Relaxed structures from a DFT study of gaseous Nb(OH)3; name: trihydroxoniobium

They can include metastable forms and fragments. An ion may have rearranged or come apart. Learned potentials proposed many of the starting structures.

The neutral form of Nb(OH)3 (3 H, 1 Nb and 3 O atoms, singlet), relaxed in ωB97X-D3(BJ):
7
pbc="F F F"
Nb -0.003 -0.001 -0.004
O -0.96 1.477 0.593
H -1.445 2.235 0.904
O -0.431 -1.698 0.622
H -0.648 -2.567 0.944
O 1.386 0.221 -1.219
H 2.101 0.332 -1.839

The cation of Nb(OH)3 (3 H, 1 Nb and 3 O atoms, charge +1, doublet), relaxed in ωB97X-D3(BJ):
7
pbc="F F F"
Nb -0.034 -0.007 -0.036
O -0.944 1.43 0.605
H -1.405 2.197 0.963
O -0.359 -1.663 0.641
H -0.517 -2.534 1.019
O 1.274 0.227 -1.277
H 1.984 0.349 -1.916

The anion of Nb(OH)3 (3 H, 1 Nb and 3 O atoms, charge -1, doublet), relaxed in ωB97X-D3(BJ):
7
pbc="F F F"
Nb 0.169 -0.036 0.08
O -0.765 1.353 1.105
H -1.563 1.612 0.621
O -0.541 -1.806 0.582
H -1.278 -2.047 0.004
O 1.761 0.08 -1.021
H 2.217 0.843 -1.371
